Relaxed structures from a DFT study of the reaction O-WF5* + ZnEt2 → O-WEtF4* + ZnEtF (ligand swap with a co-reactant; following O-H* + WF6 → O-WF5* + HF; the grafted W is bonded to one O of the surface) on α-cristobalite SiO2(101) with 4.9 single silanols per nm²

They can include metastable forms and reference structures, such as a clean host or a free molecule. Learned potentials proposed many of the starting structures, and made any amorphous part.

A slab (C2F4H20O64Si32W), relaxed in r2SCAN+rVV10 with the first 40 atoms held:
123
Lattice="12.8567 0 0 -2.0524 12.6918 0 0 0 25" pbc="T T F"
H 7.08 2.814 6
H 3.353 5.987 6
H -0.375 9.16 6
H 8.755 12.333 6
H 1.73 0.184 6.474
H 10.859 3.357 6.474
H 7.132 6.53 6.474
H 3.405 9.703 6.474
O 5.86 1.102 7.332
O 2.133 4.275 7.332
O 11.262 7.448 7.332
O 7.535 10.621 7.332
Si 6.589 2.542 7.355
Si 2.862 5.715 7.355
Si -0.866 8.888 7.355
Si 8.264 12.061 7.355
Si 2.254 0.294 7.843
O 9.266 0.518 7.774
Si 11.383 3.467 7.843
O 5.539 3.691 7.774
Si 7.656 6.64 7.843
O 1.812 6.864 7.774
Si 3.929 9.813 7.843
O 10.942 10.037 7.774
O 0 2.816 7.898
O 9.129 5.989 7.898
O 5.402 9.162 7.898
O 1.675 12.335 7.898
Si 5.232 0.017 8.345
O 2.383 1.84 8.29
Si 1.505 3.19 8.345
O 11.512 5.013 8.29
Si 10.634 6.363 8.345
O 7.785 8.186 8.29
Si 6.907 9.536 8.345
O 4.058 11.358 8.29
O 7.806 2.577 8.414
O 4.078 5.75 8.414
O 0.351 8.923 8.414
O 9.48 12.096 8.414
Si 9.109 1.722 8.847
O 10.408 2.678 8.864
Si 5.379 4.893 8.855
O 6.679 5.85 8.862
Si 1.647 8.064 8.852
O 2.953 9.018 8.865
Si 10.777 11.236 8.85
O -0.774 12.19 8.865
O 5.237 0.638 9.834
O 1.54 3.827 9.827
O 10.663 7.021 9.816
O 6.92 10.164 9.833
O 8.949 1.146 10.349
O 1.426 7.488 10.343
O 10.552 10.655 10.339
O 5.209 4.316 10.354
O 9.207 5.366 11.22
Si 4.587 0.412 11.292
O 0.129 2.143 11.252
Si 0.891 3.572 11.278
Si 10.002 6.776 11.26
O 5.492 8.533 11.317
Si 6.291 9.934 11.298
O 1.757 11.688 11.314
O 3.592 1.63 11.639
O -0.147 4.763 11.614
O 8.989 7.979 11.614
O 5.289 11.165 11.631
Si 9.466 1.394 11.863
Si 5.699 4.535 11.885
Si 1.942 7.664 11.869
Si 11.085 10.837 11.857
O 3.413 7.03 12.024
O -0.309 10.177 12.007
O 10.916 0.752 12.133
O 7.173 3.919 12.126
O 9.58 2.959 12.22
O -1.619 12.399 12.237
O 5.813 6.101 12.257
O 2.066 9.223 12.278
O 5.788 0.451 12.384
Si 12.476 1.091 12.381
O 2.046 3.602 12.41
Si 8.715 4.318 12.359
O 11.169 6.772 12.379
Si 4.928 7.448 12.391
O 7.465 9.974 12.406
Si 1.21 10.589 12.375
Si -0.377 5.9 12.747
Si 5.088 12.343 12.704
O 8.395 0.646 12.827
Si 3.379 2.764 12.784
O 4.657 3.752 12.84
O 0.907 6.876 12.834
Si 8.774 9.094 12.774
O 10.051 10.084 12.846
O 8.945 4.988 13.826
O 1.368 11.278 13.832
O -0.155 1.738 13.856
O 4.947 8.058 13.885
H 0.744 1.681 14.208
O 3.051 2.092 14.223
H 9.855 4.965 14.155
O -0.757 5.203 14.169
O 8.46 8.386 14.199
O 4.904 11.647 14.187
H 8.729 7.469 14.318
H 5.775 8.274 14.325
H -0.301 4.39 14.41
H 3.696 1.491 14.615
H 1.517 10.741 14.617
H 7.473 12.002 14.781
F 5.387 0.457 15.417
W 4.338 11.636 15.93
C 7.473 11.799 15.851
H 7.544 10.718 15.992
F 2.821 10.517 16.135
F 5.161 9.983 16.186
H 8.109 0.718 16.297
H 8.375 12.246 16.278
C 6.237 12.343 16.542
F 3.914 12.245 17.634
H 6.311 12.279 17.627

A slab (C2F4H20O64Si32W), relaxed in r2SCAN+rVV10 with the first 40 atoms held:
123
Lattice="12.8567 0 0 -2.0524 12.6918 0 0 0 25" pbc="T T F"
H 7.08 2.814 6
H 3.353 5.987 6
H -0.375 9.16 6
H 8.755 12.333 6
H 1.73 0.184 6.474
H 10.859 3.357 6.474
H 7.132 6.53 6.474
H 3.405 9.703 6.474
O 5.86 1.102 7.332
O 2.133 4.275 7.332
O 11.262 7.448 7.332
O 7.535 10.621 7.332
Si 6.589 2.542 7.355
Si 2.862 5.715 7.355
Si -0.866 8.888 7.355
Si 8.264 12.061 7.355
Si 2.254 0.294 7.843
O 9.266 0.518 7.774
Si 11.383 3.467 7.843
O 5.539 3.691 7.774
Si 7.656 6.64 7.843
O 1.812 6.864 7.774
Si 3.929 9.813 7.843
O 10.942 10.037 7.774
O 0 2.816 7.898
O 9.129 5.989 7.898
O 5.402 9.162 7.898
O 1.675 12.335 7.898
Si 5.232 0.017 8.345
O 2.383 1.84 8.29
Si 1.505 3.19 8.345
O 11.512 5.013 8.29
Si 10.634 6.363 8.345
O 7.785 8.186 8.29
Si 6.907 9.536 8.345
O 4.058 11.358 8.29
O 7.806 2.577 8.414
O 4.078 5.75 8.414
O 0.351 8.923 8.414
O 9.48 12.096 8.414
Si 9.11 1.722 8.844
Si 10.778 11.238 8.848
O 10.408 2.678 8.864
Si 5.377 4.891 8.854
O 6.679 5.848 8.864
Si 1.648 8.065 8.851
O 2.953 9.02 8.866
O -0.773 12.191 8.864
O 5.255 0.641 9.834
O 1.554 3.842 9.819
O 10.637 7.01 9.825
O 6.919 10.152 9.837
O 8.952 1.131 10.34
O 5.189 4.304 10.346
O 1.438 7.491 10.346
O 10.559 10.664 10.338
O 0.152 2.145 11.222
Si 4.618 0.4 11.294
Si 0.905 3.578 11.266
O 9.207 5.38 11.29
Si 10.006 6.787 11.294
O 5.498 8.52 11.342
Si 6.308 9.916 11.308
O 1.813 11.664 11.309
O -0.135 4.759 11.612
O 5.296 11.145 11.64
O 3.602 1.596 11.651
O 9.012 8 11.667
Si 9.493 1.385 11.845
Si -1.738 10.852 11.845
Si 5.705 4.5 11.871
Si 1.955 7.649 11.871
O 3.427 7.014 12.037
O -0.275 10.187 11.969
O 10.947 0.744 12.1
O 7.172 3.859 12.07
O 9.598 2.949 12.195
O 5.829 6.065 12.245
O -1.572 12.416 12.223
O 2.097 9.206 12.299
O 5.818 0.453 12.391
Si 12.501 1.097 12.353
O 2.066 3.599 12.394
Si 8.699 4.286 12.374
O 11.201 6.776 12.382
Si 4.952 7.409 12.398
O 7.483 9.974 12.408
Si 1.239 10.575 12.367
Si 5.12 12.338 12.696
O 8.437 0.626 12.818
Si 3.382 2.744 12.778
O 4.668 3.721 12.841
Si -0.361 5.888 12.756
O 0.928 6.864 12.841
Si 8.814 9.136 12.815
O 10.095 10.121 12.85
O -0.145 1.765 13.825
O 1.359 11.239 13.842
O 8.812 4.855 13.884
O 5.17 7.939 13.913
H 0.753 1.717 14.182
O 3.025 2.072 14.214
H 9.684 5.099 14.214
O -0.707 5.178 14.176
O 4.937 11.657 14.184
H -0.375 4.286 14.32
O 8.653 8.521 14.297
H 4.508 8.467 14.373
H 3.573 1.353 14.546
H 7.805 8.133 14.532
H 1.763 10.701 14.531
H 7.754 1.442 15.282
F 3.434 9.906 15.399
H 7.165 12.036 15.497
F 3.214 12.633 15.811
W 4.582 11.359 15.953
C 8.151 1.11 16.242
C 6.442 12.304 16.266
H 9.071 1.678 16.413
F 5.587 9.847 16.389
H 7.448 1.39 17.029
H 6.82 11.992 17.24
F 4.278 11.619 17.757
